Relaxed surfaces of WB (I41/amd)

Miller indices refer to the conventional cell with roughly a = 3.1 Å, c = 16.9 Å. A slab's termination, or an adsorbate's site, needn't be the most stable one. Unless it was free, the lattice is the bulk crystal's, which may come from another functional.

A (001) slab with H2O added as an adsorbate (B16H2OW16), relaxed in RPBE with the first 16 atoms held:
35
Lattice="6.3122 0 0 0 6.3122 0 0 0 22.1995" pbc="T T F"
B 0 2.367 6.344
B 3.156 2.367 6.344
B 0 5.523 6.344
B 3.156 5.523 6.344
W 1.578 0.789 6.783
W 4.734 0.789 6.783
W 1.578 3.945 6.783
W 4.734 3.945 6.783
W 0 2.367 8.644
W 3.156 2.367 8.644
W 0 5.523 8.644
W 3.156 5.523 8.644
B 1.578 0.789 9.294
B 4.734 0.789 9.294
B 1.578 3.945 9.294
B 4.734 3.945 9.294
B 1.578 2.367 10.385
B 4.735 2.367 10.399
B 1.578 5.523 10.416
B 4.734 5.523 10.42
W 3.145 3.923 11.048
W 0.012 0.811 11.052
W 3.145 0.811 11.061
W 0.011 3.923 11.061
W 4.735 2.368 12.909
W 1.579 5.524 12.908
W 4.732 5.521 12.915
W 1.581 2.368 13.02
B 6.301 0.776 13.331
B 3.168 3.958 13.329
B 3.169 0.774 13.36
B 6.298 3.958 13.362
O 1.572 2.357 15.403
H 1.721 1.41 15.585
H 0.625 2.51 15.579

A (001) slab with H2O added as an adsorbate (B16H2OW16), relaxed in RPBE with the first 16 atoms held:
35
Lattice="6.3122 0 0 0 6.3122 0 0 0 22.1995" pbc="T T F"
B 0 2.367 6.344
B 3.156 2.367 6.344
B 0 5.523 6.344
B 3.156 5.523 6.344
W 1.578 0.789 6.783
W 4.734 0.789 6.783
W 1.578 3.945 6.783
W 4.734 3.945 6.783
W 0 2.367 8.644
W 3.156 2.367 8.644
W 0 5.523 8.644
W 3.156 5.523 8.644
B 1.578 0.789 9.294
B 4.734 0.789 9.294
B 1.578 3.945 9.294
B 4.734 3.945 9.294
B 1.579 2.367 10.398
B 4.734 2.367 10.385
B 1.578 5.523 10.421
B 4.734 5.523 10.416
W 3.167 0.811 11.058
W 6.301 0.811 11.054
W 3.167 3.924 11.058
W 6.301 3.923 11.054
W 1.575 2.367 12.906
W 1.574 5.523 12.916
W 4.735 5.523 12.908
W 4.739 2.367 13.019
B 0.011 0.776 13.344
B 3.143 0.775 13.343
B 0.011 3.958 13.344
B 3.143 3.959 13.343
O 4.698 2.367 15.4
H 4.113 1.595 15.537
H 4.113 3.139 15.537

A (001) slab with NH3 added as an adsorbate (B16H3NW16), relaxed in RPBE with the first 16 atoms held:
36
Lattice="6.3122 0 0 0 6.3122 0 0 0 22.1995" pbc="T T F"
B 0 2.367 6.344
B 3.156 2.367 6.344
B 0 5.523 6.344
B 3.156 5.523 6.344
W 1.578 0.789 6.783
W 4.734 0.789 6.783
W 1.578 3.945 6.783
W 4.734 3.945 6.783
W 0 2.367 8.644
W 3.156 2.367 8.644
W 0 5.523 8.644
W 3.156 5.523 8.644
B 1.578 0.789 9.294
B 4.734 0.789 9.294
B 1.578 3.945 9.294
B 4.734 3.945 9.294
B 1.578 2.367 10.379
B 4.734 2.367 10.399
B 1.578 5.523 10.419
B 4.735 5.523 10.426
W 0.014 0.816 11.058
W 3.142 0.815 11.055
W 0.014 3.918 11.058
W 3.142 3.919 11.055
W 4.731 2.367 12.902
W 1.58 5.523 12.901
W 4.733 5.523 12.916
W 1.572 2.367 13.057
B 3.169 0.773 13.344
B 6.297 0.775 13.35
B 3.169 3.961 13.344
B 6.297 3.959 13.35
N 1.571 2.367 15.357
H 2.055 1.537 15.702
H 0.615 2.367 15.715
H 2.055 3.197 15.702
